Relaxed surfaces of KTi4N5 (R-3m)

Miller indices refer to the conventional cell with roughly a = 3.0 Å, c = 41.1 Å. A slab's termination, or an adsorbate's site, needn't be the most stable one. Unless it was free, the lattice is the bulk crystal's, which may come from another functional.

A (0001) slab (2 K, 10 N and 8 Ti atoms), relaxed in r2SCAN:
20
Lattice="3.026 0 0 0 5.2412 0 0 0 29.1786" pbc="T T F"
K 0 0.034 7.877
N 0 1.73 9.932
N 1.513 4.382 9.9
Ti 1.513 0.882 10.834
Ti 0 3.476 10.768
N 1.513 2.626 12.176
N 0 5.237 12.194
Ti 0 1.75 13.402
Ti 1.513 4.365 13.388
N 1.513 0.874 14.589
N 0 3.494 14.589
Ti 1.513 2.623 15.79
Ti 0 5.238 15.777
N 0 1.751 16.985
N 1.513 4.362 17.002
Ti 1.513 0.865 18.344
Ti 0 3.512 18.411
N 0 0.017 19.247
N 1.513 2.606 19.278
K 0 1.713 21.301

A (1 0 -1 10) slab (5 K, 25 N and 20 Ti atoms), relaxed in r2SCAN:
50
Lattice="3.026 0 0 0 16.1793 0 0 0 25.2026" pbc="T T F"
K 1.513 5.141 7.567
N 0 7.646 7.747
Ti 1.513 8.747 8.07
N 0 10.497 8.152
N 0 13.333 8.251
N 0 0.067 8.359
Ti 1.513 11.852 8.352
N 0 2.865 8.493
Ti 1.513 14.789 8.479
Ti 1.513 1.583 8.566
N 1.513 8.896 10.032
K 0 6.605 10.243
Ti 0 10.132 10.292
N 1.513 11.758 10.308
Ti 0 13.293 10.42
N 1.513 1.538 10.514
Ti 0 3.221 10.475
N 1.513 14.733 10.47
Ti 0 16.168 10.523
N 1.513 4.42 10.676
N 0 10.345 12.273
Ti 1.513 11.596 12.482
Ti 1.513 14.679 12.542
N 0 0 12.601
N 0 2.994 12.648
K 1.513 8.09 12.601
N 0 13.186 12.555
Ti 1.513 1.5 12.661
Ti 1.513 4.583 12.72
N 0 5.835 12.93
N 1.513 11.759 14.526
Ti 0 0.011 14.68
N 1.513 1.446 14.732
Ti 0 12.959 14.727
N 1.513 14.642 14.688
Ti 0 2.887 14.783
N 1.513 4.421 14.895
Ti 0 6.047 14.91
K 0 9.575 14.96
N 1.513 7.284 15.17
Ti 1.513 14.596 16.637
Ti 1.513 1.39 16.724
N 0 13.314 16.709
N 0 16.112 16.844
Ti 1.513 4.328 16.851
N 0 2.846 16.952
N 0 5.682 17.051
Ti 1.513 7.432 17.132
N 0 8.533 17.456
K 1.513 11.038 17.636

A (10-14) slab (5 K, 25 N and 20 Ti atoms), relaxed in r2SCAN:
50
Lattice="3.026 0 0 0 14.0597 0 0 0 30.152" pbc="T T F"
N 0 9.134 7.614
Ti 1.513 9.967 8.286
K 0 7.108 9.1
N 0 11.511 9.052
Ti 1.513 12.667 9.685
N 0 0.048 10.071
N 1.513 9.268 10.196
Ti 1.513 1.332 10.743
Ti 0 10.327 10.867
N 0 2.732 11.09
N 1.513 11.905 11.478
Ti 1.513 4.105 11.799
N 0 5.324 12.089
Ti 0 13.327 12.098
K 1.513 7.571 12.314
N 1.513 0.622 12.596
N 0 9.905 12.827
Ti 0 1.962 13.116
Ti 1.513 11.026 13.418
N 1.513 3.426 13.621
N 0 12.525 14.048
Ti 0 5.004 14.189
Ti 1.513 13.959 14.534
N 1.513 6.105 14.708
N 0 1.303 15.076
K 0 8.332 15.076
N 1.513 10.56 15.444
Ti 1.513 2.706 15.618
Ti 0 11.66 15.963
N 0 4.14 16.104
N 1.513 13.238 16.531
Ti 1.513 5.639 16.734
Ti 0 0.643 17.036
N 0 6.76 17.325
N 1.513 1.983 17.556
K 1.513 9.094 17.838
Ti 0 3.337 18.054
N 0 11.341 18.063
Ti 1.513 12.56 18.353
N 1.513 4.76 18.674
N 0 13.933 19.062
Ti 0 6.338 19.285
Ti 1.513 1.273 19.409
N 1.513 7.397 19.956
N 0 2.557 20.081
Ti 1.513 3.998 20.467
N 0 5.154 21.1
K 0 9.557 21.052
Ti 1.513 6.698 21.866
N 0 7.531 22.538
